Relaxed surfaces of Ti6Fe7Al16 (Fm-3m)

Miller indices refer to the conventional cell with roughly a = 11.8 Å. A slab's termination, or an adsorbate's site, needn't be the most stable one. Unless it was free, the lattice is the bulk crystal's, which may come from another functional.

A (110) slab (48 Al, 21 Fe and 18 Ti atoms, net moment 9.2 μB), relaxed in r2SCAN with the first 29 atoms held:
87
Lattice="8.3664 0 0 0 11.9043 0 0 0 25.7486" pbc="T T F"
Al 4.054 4.061 11.533
Al 4.054 7.843 11.533
Ti 1.552 0 11.691
Ti 6.51 0 11.748
Al 8.256 4.546 12.009
Al 8.256 7.358 12.009
Fe 1.963 2.976 12.108
Fe 6.146 2.976 12.108
Fe 1.963 8.928 12.108
Fe 6.146 8.928 12.108
Al 4.037 1.406 12.206
Al 4.037 10.498 12.206
Ti 2.375 5.952 12.524
Ti 5.782 5.952 12.467
Al 8.239 1.891 12.682
Al 8.239 10.013 12.682
Fe 4.029 0 14.199
Fe 8.212 0 14.199
Al 2.036 1.406 14.182
Al 6.022 1.406 14.216
Ti 4.029 3.487 14.199
Al 1.363 4.061 14.191
Al 6.695 4.061 14.207
Fe 8.212 5.952 14.199
Al 1.363 7.843 14.191
Al 6.695 7.843 14.207
Ti 4.029 8.417 14.199
Al 2.036 10.498 14.182
Al 6.022 10.498 14.216
Al 8.276 1.605 7.222
Al 8.276 10.299 7.222
Al 4.092 1.38 7.795
Ti 2.295 5.952 7.79
Ti 5.844 5.952 7.824
Al 4.092 10.525 7.795
Fe 1.902 2.871 7.882
Fe 6.27 2.855 7.871
Fe 1.902 9.033 7.882
Fe 6.27 9.049 7.871
Al 8.251 4.422 7.974
Al 8.251 7.482 7.974
Al 4.08 3.978 8.349
Al 4.08 7.926 8.349
Ti 1.657 0 8.521
Ti 6.546 0 8.5
Fe 4.117 5.952 9.864
Fe 8.242 5.952 9.924
Al 2.601 1.938 10.047
Al 5.534 1.91 10.03
Ti 8.268 2.339 10.001
Al 1.864 4.505 10.046
Al 6.293 4.474 10.041
Al 1.864 7.4 10.046
Al 6.293 7.43 10.041
Ti 8.268 9.565 10.001
Al 2.601 9.967 10.047
Al 5.534 9.994 10.03
Fe 4.044 0 10.06
Al 8.168 1.863 15.641
Al 8.168 10.041 15.641
Ti 5.553 5.952 15.768
Ti 2.362 5.952 15.887
Al 4.013 1.405 16.195
Al 4.013 10.499 16.195
Fe 6.125 2.947 16.326
Fe 6.125 8.958 16.326
Fe 1.845 2.894 16.357
Al 8.168 4.581 16.356
Al 8.168 7.323 16.356
Fe 1.845 9.01 16.357
Ti 1.547 0 16.633
Ti 6.494 0 16.743
Al 3.984 3.976 16.889
Al 3.984 7.928 16.889
Ti 8.154 2.522 18.145
Ti 8.154 9.382 18.145
Al 6.156 4.563 18.315
Fe 3.871 5.952 18.293
Al 6.156 7.342 18.315
Fe 3.965 0 18.373
Al 1.775 4.522 18.373
Al 1.775 7.382 18.373
Al 2.554 1.926 18.512
Al 5.411 1.939 18.489
Fe 8.167 5.952 18.509
Al 2.554 9.979 18.512
Al 5.411 9.965 18.489

A (111) slab (32 Al, 14 Fe and 12 Ti atoms, net moment 0.1 μB), relaxed in r2SCAN with the first 22 atoms held:
58
Lattice="8.3664 0 0 -4.1318 7.2749 0 0 0 27.2061" pbc="T T F"
Fe 4.183 0 11.594
Fe -2.066 3.637 11.594
Fe 2.117 3.637 11.594
Al 4.227 2.41 12.578
Al 0.025 3.08 12.688
Al -1.466 5.723 12.675
Al 1.568 5.732 12.688
Ti 1.753 0.996 13.011
Ti 6.712 0.963 12.965
Ti 4.235 5.258 13.011
Al 4.227 0.109 14.195
Al 6.227 3.546 14.195
Al 2.242 3.565 14.222
Al -4.107 7.261 14.863
Fe 0.051 2.405 15.017
Fe 4.235 2.405 15.017
Fe -2.014 6.042 15.017
Fe 2.169 6.042 15.017
Al 0.078 4.824 15.17
Al 6.227 1.245 15.811
Al 2.242 1.264 15.839
Al 4.242 4.701 15.839
Al 8.347 0.011 6.736
Al -1.842 5.942 7.308
Al 0 2.663 7.372
Al 1.919 5.959 7.372
Al 4.213 2.418 7.993
Fe 0.016 4.861 8.238
Fe 1.592 0.898 8.394
Fe 6.736 0.949 8.374
Fe 4.24 5.447 8.394
Al -1.987 3.697 8.933
Al 2.024 3.692 8.918
Al 0.039 7.177 8.933
Ti 0.002 2.051 10.196
Ti -2.45 6.296 10.151
Ti 2.452 6.26 10.196
Al 2.718 1.57 10.464
Al 5.66 1.575 10.473
Al 4.212 4.136 10.464
Al 0.012 4.863 10.653
Ti -1.619 3.783 17.067
Ti 0.145 6.815 17.067
Al 0.068 1.645 17.281
Ti 1.642 3.914 17.253
Al -2.57 6.366 17.342
Al 2.838 6.404 17.281
Al 4.225 2.411 17.484
Fe 2.139 1.199 18.527
Fe 4.248 4.823 18.527
Fe 6.391 1.15 18.613
Ti -0.986 5.444 19.3
Al -3.958 7.174 19.407
Ti 0.165 2.808 19.568
Ti 1.875 5.745 19.568
Al 4.219 0.738 19.67
Al 2.885 3.191 19.724
Al 5.676 3.242 19.67

A (100) slab (32 Al, 14 Fe and 12 Ti atoms, net moment 6.6 μB), relaxed in r2SCAN with the first 22 atoms held:
58
Lattice="8.3664 0 0 0.1028 8.3657 0 0 0 26.6043" pbc="T T F"
Al 6.374 0.017 11.732
Al 8.374 1.993 11.732
Al 0.095 6.373 11.732
Al 2.095 8.349 11.732
Al 4.21 1.517 12.217
Al 1.568 4.191 12.217
Al 6.901 4.175 12.217
Al 4.259 6.849 12.217
Ti 4.235 4.183 12.791
Fe 2.117 2.091 13.302
Fe 6.3 2.091 13.302
Fe 2.169 6.274 13.302
Fe 6.352 6.274 13.302
Ti 0 0 13.814
Al 5.7 0.008 14.387
Al 8.391 2.666 14.387
Al 0.078 5.7 14.387
Al 2.769 8.358 14.387
Al 4.227 2.19 14.872
Al 2.242 4.2 14.872
Al 6.227 4.166 14.872
Al 4.242 6.176 14.872
Al 8.272 4.159 7.159
Fe 6.283 3.005 8.091
Fe 6.307 5.401 8.102
Al 2.137 4.19 8.312
Al 4.191 6.584 8.428
Al 4.155 1.789 8.478
Al 6.333 0.008 8.838
Al 0.066 1.933 8.81
Al 0.127 6.378 8.86
Al 2.157 8.349 8.987
Ti 4.383 4.191 9.743
Fe 8.273 4.144 10.062
Fe 4.293 8.35 10.233
Fe 0.01 0.003 10.256
Ti 6.091 2.312 10.384
Ti 2.361 2.387 10.399
Ti 2.446 5.965 10.395
Ti 6.118 6.095 10.387
Ti 6.578 1.782 16.209
Ti 1.884 1.913 16.218
Ti 1.959 6.495 16.22
Ti 6.596 6.569 16.205
Fe 4.244 4.186 16.348
Fe 0.058 4.167 16.372
Fe 4.142 8.327 16.543
Ti 0.148 0.008 16.861
Al 6.288 4.167 17.617
Al 4.259 2.195 17.744
Al 2.201 4.191 17.766
Al 4.301 6.115 17.795
Al 8.389 5.972 18.127
Al 8.323 2.401 18.176
Al 6.269 0.008 18.292
Fe 2.072 1.219 18.502
Fe 2.151 7.188 18.513
Al 4.141 8.341 19.445

A (331) slab (64 Al, 28 Fe and 24 Ti atoms, net moment 11.9 μB), relaxed in r2SCAN with the first 44 atoms held:
116
Lattice="8.3664 0 0 4.1318 18.3399 0 0 0 25.4489" pbc="T T F"
Al 4.124 14.368 10.766
Al 4.107 17.107 10.816
Al 1.466 4.906 10.928
Al 6.798 4.91 10.943
Ti 4.132 4.35 11.066
Al 8.288 11.049 11.055
Al 4.124 11.63 11.408
Al 2.139 2.319 11.525
Ti 10.017 13.104 11.533
Al 6.124 2.327 11.557
Ti 6.609 13.117 11.589
Fe 4.132 0.954 11.862
Fe 8.315 0.954 11.862
Fe 6.198 10.124 11.862
Fe 10.381 10.124 11.862
Ti 5.786 7.131 12.135
Ti 2.378 7.144 12.191
Al 6.271 17.921 12.166
Al 10.256 17.929 12.199
Al 8.271 8.618 12.316
Al 4.107 9.199 12.669
Ti 8.264 15.898 12.657
Al 5.597 15.338 12.78
Al 10.93 15.342 12.796
Al 8.288 3.141 12.907
Al 8.271 5.88 12.957
Fe 2.014 4.329 13.219
Fe 6.198 4.329 13.219
Fe 4.08 13.499 13.219
Al 4.124 2.777 13.481
Al 4.107 5.516 13.531
Al 5.597 11.655 13.643
Al 10.93 11.659 13.658
Ti 8.264 11.099 13.781
Al 4.054 17.798 13.77
Al 4.124 0.04 14.123
Ti 1.651 1.513 14.248
Al 6.271 9.068 14.24
Ti 6.609 1.526 14.304
Al 10.256 9.076 14.273
Fe 4.08 7.703 14.577
Fe 8.264 7.703 14.577
Fe 6.146 16.873 14.577
Fe 10.329 16.873 14.577
Al 2.81 1.994 7.395
Al 5.606 1.986 7.381
Al 4.143 7.609 7.355
Al 4.135 10.532 7.59
Fe 4.235 0.058 7.844
Fe 6.117 8.9 7.847
Fe 2.186 8.952 7.824
Al 8.366 7.56 8.006
Al 4.178 4.396 8.086
Al 8.322 10.226 8.127
Al 6.903 16.442 8.091
Al 9.754 16.433 8.077
Ti 4.153 15.87 8.533
Al 8.376 4.859 8.676
Al 6.17 13.916 8.787
Al 10.5 13.919 8.774
Ti 2.453 6.356 9.011
Ti 5.933 6.377 8.966
Fe 4.143 12.58 9.028
Fe 2.157 3.515 9.119
Fe 6.212 3.508 9.1
Fe 8.361 12.547 9.145
Al 10.519 11.149 9.401
Al 6.126 11.169 9.408
Ti 1.775 0.296 9.471
Ti 6.513 0.341 9.52
Al 4.163 1.93 9.657
Al 8.358 2.399 9.737
Ti 4.151 9.076 9.947
Al 6.853 8.638 10.108
Al 9.792 8.611 10.091
Al 8.299 14.755 10.132
Al 8.284 17.437 10.255
Fe 6.175 15.941 10.435
Fe 10.417 15.952 10.418
Fe 8.304 6.751 10.527
Ti 9.765 13.857 14.709
Ti 6.637 13.882 14.819
Al 1.891 6.334 14.912
Al 6.264 6.342 14.894
Al 4.031 15.331 15.055
Al 5.499 3.811 15.424
Ti 8.197 4.302 15.36
Al 4.083 9.935 15.408
Al 8.242 16.022 15.398
Al 2.582 3.782 15.498
Al 4.052 12.662 15.624
Fe 4.092 1.875 15.993
Fe 6.143 10.89 16.088
Fe 10.407 10.964 16.094
Al 8.299 9.519 16.27
Al 8.249 12.124 16.317
Ti 4.019 17.8 16.397
Al 2.62 0.029 16.484
Al 9.686 18.334 16.477
Al 4.083 6.204 16.567
Ti 5.763 8.366 16.816
Ti 0.966 2.199 16.926
Al 8.304 6.777 16.918
Ti 2.461 8.367 16.868
Al 6.014 15.814 16.936
Al 10.396 15.756 16.924
Fe 8.073 14.376 17.162
Ti 6.557 2.437 17.331
Fe 6.232 5.198 17.335
Fe 1.937 5.312 17.334
Fe 4.048 14.451 17.449
Al 10.373 13.092 17.505
Al 6.003 12.932 17.562
Al 4.017 3.762 17.708
Ti 3.89 11.024 17.758
Al 8.31 4.346 18.256

A (311) slab (48 Al, 21 Fe and 18 Ti atoms, net moment 4.2 μB), relaxed in r2SCAN with the first 33 atoms held:
87
Lattice="8.3664 0 0 -4.029 13.8887 0 0 0 25.2721" pbc="T T F"
Al 1.993 1.933 10.737
Al 4.259 9.55 10.701
Al 6.374 1.963 10.752
Al 0.095 8.911 10.935
Fe 0.051 6.33 11.267
Fe -1.963 13.274 11.267
Fe 2.22 13.274 11.267
Al 0.008 3.749 11.598
Al 4.21 3.111 11.833
Al -1.89 10.727 11.796
Al 2.095 10.697 11.782
Ti 2.58 7.843 11.985
Ti 5.988 7.895 12.009
Al 4.313 12.29 12.001
Ti 0 1.056 12.625
Al 0.111 12.512 12.643
Al -1.466 5.512 12.972
Al 1.568 5.527 12.979
Al 2.666 0.803 13.14
Al 5.7 0.818 13.147
Fe 2.117 3.165 13.059
Fe 6.3 3.165 13.059
Fe 0.103 10.109 13.059
Fe 4.286 10.109 13.059
Ti 4.235 5.274 13.494
Al 0.095 7.706 13.476
Al 4.259 7.929 14.118
Ti 2.584 12.324 14.11
Ti -2.375 12.375 14.134
Al 0.025 3.219 14.286
Al -1.89 9.522 14.337
Al 2.095 9.492 14.323
Al 4.227 2.581 14.52
Al 0.013 1.217 7.414
Fe 4.179 12.689 7.601
Fe 2.284 5.709 7.886
Fe 6.102 5.692 7.972
Al 4.259 9.972 8.119
Al 1.971 3.09 8.197
Al 6.393 3.095 8.216
Al 4.182 4.404 8.241
Al 0.073 9.365 8.301
Ti 2.536 0.378 8.573
Ti 5.856 0.378 8.577
Al 0.013 4.959 9.026
Fe 4.171 2.262 9.276
Al -2.523 11.824 9.272
Fe -0.001 2.522 9.446
Ti 4.239 7.16 9.361
Fe 2.159 9.486 9.429
Al 2.761 11.795 9.365
Al -1.349 7.228 9.513
Al 1.492 7.21 9.54
Fe -2.006 9.498 9.45
Al -0.016 0.115 9.939
Ti 0.104 11.595 10.026
Ti 2.439 4.814 10.453
Ti 5.889 4.881 10.451
Al 4.163 0.36 10.679
Fe 4.183 0.023 14.919
Fe 2.171 6.936 14.915
Fe -1.996 6.977 14.931
Al 0.1 11.362 15.156
Al 2.284 4.364 15.294
Al 6.186 4.367 15.289
Al 0.074 5.914 15.358
Ti 6.649 1.522 15.542
Ti 1.808 1.551 15.528
Al 4.313 10.512 15.482
Ti 0.05 8.635 16.137
Ti 4.313 13.147 16.076
Al 4.264 6.228 16.243
Fe -1.907 10.749 16.621
Fe 2.19 10.793 16.58
Fe 4.237 3.855 16.732
Fe 0.052 3.989 16.842
Al 2.794 8.448 16.801
Al 5.704 8.457 16.83
Al -1.376 13.119 16.765
Al 1.652 13.126 16.766
Al 4.21 1.489 16.986
Ti -1.512 5.932 17.417
Ti 1.646 5.952 17.419
Al 0.055 1.601 17.506
Al 2.202 3.229 17.797
Al 6.268 3.225 17.792
Al 0.143 11.033 17.81

A (210) slab (64 Al, 28 Fe and 24 Ti atoms, net moment 11.8 μB), relaxed in r2SCAN with the first 48 atoms held:
116
Lattice="11.9043 0 0 -5.9522 13.1796 0 0 0 25.1746" pbc="T T F"
Fe 0 3.967 10.57
Fe 5.952 3.967 10.57
Fe -2.976 10.557 10.57
Fe 2.976 10.557 10.57
Ti 5.952 11.079 10.834
Al 1.891 2.531 11.059
Al 10.013 2.531 11.059
Al 4.546 8.559 11.134
Al 7.358 8.559 11.134
Al 4.546 1.895 11.281
Al 7.358 1.895 11.281
Ti 0 6.821 11.441
Al -1.891 8.757 11.778
Al 1.891 8.757 11.778
Ti 2.465 0 11.897
Fe 5.952 0 11.897
Ti 9.44 0 11.897
Fe -2.976 6.59 11.897
Fe 2.976 6.59 11.897
Al 4.061 4.423 12.017
Al 7.843 4.423 12.017
Ti 5.952 6.359 12.354
Al -1.406 11.285 12.514
Al 1.406 11.285 12.514
Al -1.406 4.621 12.661
Al 1.406 4.621 12.661
Al -4.061 10.649 12.736
Al 4.061 10.649 12.736
Ti 0 2.1 12.961
Fe 2.976 2.623 13.225
Fe 8.928 2.623 13.225
Fe 0 9.213 13.225
Fe 5.952 9.213 13.225
Ti 5.952 3.145 13.49
Al 4.061 7.777 13.714
Al 7.843 7.777 13.714
Al 4.546 0.625 13.79
Al 7.358 0.625 13.79
Al -1.406 7.141 13.936
Al 1.406 7.141 13.936
Ti 5.952 12.066 14.096
Al 1.891 0.823 14.434
Al 10.013 0.823 14.434
Fe 0 5.246 14.553
Ti 3.487 5.246 14.553
Ti 8.417 5.246 14.553
Fe -2.976 11.835 14.553
Fe 2.976 11.835 14.553
Al 4.468 7.25 7.444
Al 7.437 7.25 7.444
Al 4.013 0.02 7.497
Al 7.891 0.02 7.497
Ti 5.952 5.003 7.865
Fe 2.782 5.508 7.883
Fe 9.122 5.508 7.883
Fe 0 11.88 7.915
Fe 5.952 11.942 8.217
Al -1.921 10.445 8.3
Al 1.921 10.445 8.3
Al -1.391 3.269 8.495
Al 1.391 3.269 8.495
Ti 0 5.743 8.455
Al 4.527 9.766 8.669
Al 7.377 9.766 8.669
Ti 5.952 1.496 8.915
Al 4.04 3.513 8.973
Al 7.865 3.513 8.973
Fe 2.993 1.352 9.207
Fe 8.911 1.352 9.207
Fe 5.952 7.911 9.238
Ti -2.446 7.86 9.333
Ti 2.446 7.86 9.333
Al -3.923 12.366 9.302
Al 3.923 12.366 9.302
Ti 0 0.981 9.928
Al 4.528 6.04 9.93
Al 7.377 6.04 9.93
Al -1.397 12.517 10.038
Al 1.397 12.517 10.038
Al -1.94 5.321 10.16
Al 1.94 5.321 10.16
Ti 0 9.986 10.27
Al -1.924 9.684 14.507
Al 1.924 9.684 14.507
Al -1.424 3.33 15.043
Al 1.424 3.33 15.043
Ti 0 11.609 15.027
Al 4.548 9.925 15.278
Al 7.357 9.925 15.278
Al 4.001 2.648 15.485
Al 7.903 2.648 15.485
Ti 5.952 7.467 15.596
Ti 5.952 4.556 15.827
Fe 5.952 1.244 15.851
Fe 0 1.378 15.941
Ti 0 8.555 15.973
Fe -2.842 8.076 16.058
Fe 2.842 8.076 16.058
Al -1.375 6.116 16.533
Al 1.375 6.116 16.533
Al -1.949 13.131 16.453
Al 1.949 13.131 16.453
Al -4.54 12.429 16.595
Al 4.54 12.429 16.595
Fe 2.772 4.141 17.029
Fe 9.132 4.141 17.029
Ti -2.406 10.394 16.953
Ti 2.406 10.394 16.953
Al 4.111 6.177 17.08
Al 7.793 6.177 17.08
Al 1.998 1.81 17.306
Al 9.906 1.81 17.306
Ti 0 3.732 17.267
Fe 5.952 10.555 17.253
Al 4.536 8.734 17.741
Al 7.369 8.734 17.741
